Relaxed structures from a DFT study of CHCHCHC adsorbed on Si-terminated hexagonal MoSi2(10-11)

They can include metastable forms and reference structures, such as a clean host or a free molecule. Learned potentials proposed many of the starting structures, and made any amorphous part.

A slab (C4H3Mo18Si42), relaxed in rev-vdW-DF2 with the first 27 atoms held:
67
Lattice="10.3614 0 0 -1.1248 10.3002 0 0 0 22.5" pbc="T T F"
Si 4.466 0.665 6
Si 9.451 2.389 6.018
Si 7.545 4.098 6
Si 2.169 5.822 6.018
Si 0.262 7.532 6
Si 5.248 9.255 6.018
Si 1.502 1.751 6.596
Si 4.58 5.184 6.596
Si 7.659 8.617 6.596
Si 7.383 1.099 7.139
Mo 5.476 2.832 7.148
Si 0.1 4.532 7.139
Mo 8.555 6.265 7.148
Si 3.179 7.965 7.139
Mo 1.273 9.699 7.148
Mo 9.818 0.487 7.717
Mo 2.536 3.92 7.717
Mo 5.614 7.354 7.717
Si 3.408 1.566 8.296
Mo 8.417 3.292 8.287
Si 6.487 4.999 8.296
Mo 1.134 6.726 8.287
Si -0.796 8.433 8.296
Mo 4.213 10.159 8.287
Si 0.491 2.657 8.839
Si 3.57 6.09 8.839
Si 6.649 9.524 8.839
Si 1.379 0.375 9.375
Si 6.371 2.109 9.417
Si 4.472 3.804 9.367
Si 9.447 5.517 9.432
Si 7.546 7.23 9.378
Si 2.147 8.975 9.408
Si 1.499 4.895 10.036
Si 4.538 8.339 10.029
Si 8.774 1.462 10.076
Mo 2.34 2.556 10.489
Mo 5.444 5.998 10.487
Mo 8.511 9.387 10.525
Si 4.281 0.84 10.562
Si 7.366 4.274 10.612
Si 0.072 7.667 10.565
Mo 2.518 7.055 11.12
Mo 6.687 0.205 11.157
Mo 9.788 3.617 11.175
Mo 5.25 3.034 11.598
Mo 1.087 9.934 11.591
Mo 8.293 6.491 11.735
Si 6.384 8.164 11.726
Si 3.354 4.688 11.848
Si 0.286 1.235 11.878
Si 3.462 9.262 12.191
Si 7.682 2.385 12.254
Si 0.52 5.736 12.326
Si 8.698 0.015 12.763
Si 3.243 1.727 12.83
Si 6.12 5.067 12.804
Si 4.518 6.892 12.809
Si 1.482 3.408 12.871
Si -0.498 8.689 13.014
C -0.519 6.831 13.395
C 8.602 6.542 14.041
C 7.671 7.639 14.043
C 8.24 9.035 14.017
H 8.37 5.594 14.534
H 6.69 7.475 14.503
H 8.379 9.425 15.041

A slab (C4H3Mo18Si42), relaxed in rev-vdW-DF2 with the first 27 atoms held:
67
Lattice="10.3614 0 0 -1.1248 10.3002 0 0 0 22.5" pbc="T T F"
Si 4.466 0.665 6
Si 9.451 2.389 6.018
Si 7.545 4.098 6
Si 2.169 5.822 6.018
Si 0.262 7.532 6
Si 5.248 9.255 6.018
Si 1.502 1.751 6.596
Si 4.58 5.184 6.596
Si 7.659 8.617 6.596
Si 7.383 1.099 7.139
Mo 5.476 2.832 7.148
Si 0.1 4.532 7.139
Mo 8.555 6.265 7.148
Si 3.179 7.965 7.139
Mo 1.273 9.699 7.148
Mo 9.818 0.487 7.717
Mo 2.536 3.92 7.717
Mo 5.614 7.354 7.717
Si 3.408 1.566 8.296
Mo 8.417 3.292 8.287
Si 6.487 4.999 8.296
Mo 1.134 6.726 8.287
Si -0.796 8.433 8.296
Mo 4.213 10.159 8.287
Si 0.491 2.657 8.839
Si 3.57 6.09 8.839
Si 6.649 9.524 8.839
Si 1.389 0.363 9.378
Si 6.35 2.108 9.408
Si 4.458 3.808 9.375
Si 9.45 5.543 9.417
Si 7.551 7.238 9.367
Si 2.164 8.951 9.432
Si 8.742 1.472 10.029
Si 4.578 8.329 10.036
Si 1.492 4.896 10.076
Mo 2.354 2.521 10.525
Mo 5.418 5.99 10.489
Mo 8.522 9.432 10.486
Si 4.275 0.8 10.565
Si 7.36 4.274 10.562
Si 0.083 7.708 10.612
Mo 6.722 0.188 11.12
Mo 9.766 3.639 11.157
Mo 2.505 7.051 11.174
Mo 5.291 3.067 11.591
Mo 8.329 6.467 11.597
Si 0.226 1.298 11.727
Mo 1.011 9.924 11.735
Si 6.433 8.122 11.847
Si 3.364 4.669 11.877
Si 7.665 2.396 12.191
Si 0.399 5.818 12.254
Si 3.598 9.169 12.326
Si 8.723 0.025 12.809
Si 1.416 3.449 12.763
Si 6.322 5.161 12.831
Si 9.199 8.501 12.804
Si 4.56 6.841 12.872
Si 3.706 1.822 13.014
C 2.559 10.265 13.396
C 1.513 0.774 14.044
C 2.083 2.17 14.017
C 1.318 9.976 14.042
H 0.533 0.611 14.506
H 1.087 9.03 14.538
H 2.222 2.56 15.041

A slab (C4H3Mo18Si42), relaxed in rev-vdW-DF2 with the first 27 atoms held:
67
Lattice="10.3614 0 0 -1.1248 10.3002 0 0 0 22.5" pbc="T T F"
Si 4.466 0.665 6
Si 9.451 2.389 6.018
Si 7.545 4.098 6
Si 2.169 5.822 6.018
Si 0.262 7.532 6
Si 5.248 9.255 6.018
Si 1.502 1.751 6.596
Si 4.58 5.184 6.596
Si 7.659 8.617 6.596
Si 7.383 1.099 7.139
Mo 5.476 2.832 7.148
Si 0.1 4.532 7.139
Mo 8.555 6.265 7.148
Si 3.179 7.965 7.139
Mo 1.273 9.699 7.148
Mo 9.818 0.487 7.717
Mo 2.536 3.92 7.717
Mo 5.614 7.354 7.717
Si 3.408 1.566 8.296
Mo 8.417 3.292 8.287
Si 6.487 4.999 8.296
Mo 1.134 6.726 8.287
Si -0.796 8.433 8.296
Mo 4.213 10.159 8.287
Si 0.491 2.657 8.839
Si 3.57 6.09 8.839
Si 6.649 9.524 8.839
Si 1.379 0.382 9.356
Si 6.369 2.11 9.418
Si 4.475 3.802 9.362
Si 9.442 5.53 9.443
Si 7.542 7.226 9.365
Si 2.152 8.99 9.417
Si 8.774 1.474 10.061
Si 4.544 8.35 10.094
Si 1.48 4.958 10.202
Si 4.254 0.843 10.537
Mo 2.35 2.586 10.471
Mo 5.408 5.969 10.521
Mo 8.479 9.407 10.48
Si 7.373 4.268 10.565
Si 0.07 7.67 10.65
Mo 2.504 7.181 11.127
Mo 6.693 0.208 11.151
Mo 9.831 3.592 11.235
Mo 1.039 9.958 11.55
Mo 5.271 3.013 11.585
Mo 8.309 6.493 11.596
Si 0.252 1.211 11.819
Si 6.476 8.202 11.808
Si 3.447 4.734 11.851
Si 7.698 2.392 12.215
Si 3.458 9.395 12.306
Si 0.19 5.755 12.411
Si 3.252 1.651 12.783
Si 9.32 8.622 12.824
Si 8.709 0.018 12.856
Si 1.46 3.263 12.857
Si 6.458 4.989 12.873
Si 4.978 6.799 12.979
C 3.393 7.725 13.192
C 2.476 4.769 13.527
C 2.082 7.3 13.488
H 1.357 8.095 13.71
C 1.554 5.932 13.808
H 3.107 4.463 14.375
H 1.117 5.877 14.823

A slab (C4H3Mo18Si42), relaxed in rev-vdW-DF2 with the first 27 atoms held:
67
Lattice="10.3614 0 0 -1.1248 10.3002 0 0 0 22.5" pbc="T T F"
Si 4.466 0.665 6
Si 9.451 2.389 6.018
Si 7.545 4.098 6
Si 2.169 5.822 6.018
Si 0.262 7.532 6
Si 5.248 9.255 6.018
Si 1.502 1.751 6.596
Si 4.58 5.184 6.596
Si 7.659 8.617 6.596
Si 7.383 1.099 7.139
Mo 5.476 2.832 7.148
Si 0.1 4.532 7.139
Mo 8.555 6.265 7.148
Si 3.179 7.965 7.139
Mo 1.273 9.699 7.148
Mo 9.818 0.487 7.717
Mo 2.536 3.92 7.717
Mo 5.614 7.354 7.717
Si 3.408 1.566 8.296
Mo 8.417 3.292 8.287
Si 6.487 4.999 8.296
Mo 1.134 6.726 8.287
Si -0.796 8.433 8.296
Mo 4.213 10.159 8.287
Si 0.491 2.657 8.839
Si 3.57 6.09 8.839
Si 6.649 9.524 8.839
Si 1.406 0.361 9.354
Si 6.356 2.102 9.432
Si 4.475 3.789 9.385
Si 9.428 5.548 9.432
Si 7.545 7.241 9.376
Si 2.162 8.968 9.43
Si 8.758 1.472 10.046
Si 1.472 4.919 10.044
Si 4.556 8.334 10.063
Mo 2.341 2.545 10.513
Mo 5.421 5.972 10.481
Mo 8.5 9.436 10.476
Si 4.277 0.836 10.584
Si 7.361 4.246 10.638
Si 0.066 7.708 10.589
Mo 9.81 3.616 11.135
Mo 6.716 0.158 11.161
Mo 2.494 7.054 11.181
Mo 8.329 6.506 11.63
Mo 1.056 9.905 11.617
Si 0.326 1.242 11.733
Mo 5.274 3.041 11.653
Si 3.49 4.758 11.775
Si 6.405 8.088 11.809
Si 3.457 9.295 12.236
Si 7.67 2.294 12.278
Si 0.339 5.901 12.279
Si 1.522 3.722 12.637
Si 6.289 5.17 12.842
Si 9.36 8.678 12.842
Si 7.525 10.253 12.825
Si 3.161 1.681 12.887
Si 4.547 6.899 12.854
C 9.438 1.929 13.068
C 1.941 2.76 14.197
C 9.866 2.073 14.46
C 0.764 2.318 14.941
H 2.665 3.263 14.851
H 9.085 1.924 15.215
H 0.869 2.301 16.03

A slab (C4H3Mo18Si42), relaxed in rev-vdW-DF2 with the first 27 atoms held:
67
Lattice="10.3614 0 0 -1.1248 10.3002 0 0 0 22.5" pbc="T T F"
Si 4.466 0.665 6
Si 9.451 2.389 6.018
Si 7.545 4.098 6
Si 2.169 5.822 6.018
Si 0.262 7.532 6
Si 5.248 9.255 6.018
Si 1.502 1.751 6.596
Si 4.58 5.184 6.596
Si 7.659 8.617 6.596
Si 7.383 1.099 7.139
Mo 5.476 2.832 7.148
Si 0.1 4.532 7.139
Mo 8.555 6.265 7.148
Si 3.179 7.965 7.139
Mo 1.273 9.699 7.148
Mo 9.818 0.487 7.717
Mo 2.536 3.92 7.717
Mo 5.614 7.354 7.717
Si 3.408 1.566 8.296
Mo 8.417 3.292 8.287
Si 6.487 4.999 8.296
Mo 1.134 6.726 8.287
Si -0.796 8.433 8.296
Mo 4.213 10.159 8.287
Si 0.491 2.657 8.839
Si 3.57 6.09 8.839
Si 6.649 9.524 8.839
Si 1.404 0.363 9.356
Si 6.358 2.12 9.426
Si 4.47 3.802 9.378
Si 9.433 5.536 9.442
Si 7.551 7.237 9.384
Si 2.165 8.974 9.424
Si 8.755 1.471 10.032
Si 1.47 4.913 10.092
Si 4.556 8.331 10.057
Mo 2.339 2.565 10.494
Mo 5.43 5.982 10.476
Mo 8.505 9.419 10.503
Si 4.27 0.852 10.589
Si 7.378 4.263 10.629
Si 0.074 7.704 10.578
Mo 6.685 0.177 11.128
Mo 9.819 3.574 11.199
Mo 2.499 7.065 11.155
Mo 5.282 3.062 11.617
Mo 1.064 9.915 11.611
Si 0.331 1.232 11.723
Mo 8.341 6.507 11.651
Si 3.447 4.749 11.799
Si 6.403 8.084 11.806
Si 3.47 9.283 12.218
Si 7.617 2.348 12.268
Si 0.369 5.88 12.258
Si 8.599 0.06 12.682
Si 3.249 1.703 12.85
Si 1.656 3.554 12.845
Si 6.279 5.191 12.84
Si 4.537 6.896 12.85
Si -0.877 8.701 12.886
C 9.362 1.929 13.033
C 8.299 9.691 14.231
C 9.811 1.821 14.441
H 7.818 8.904 14.824
C 9.861 0.577 14.998
H -0.284 2.71 15.019
H 10.174 0.457 16.04
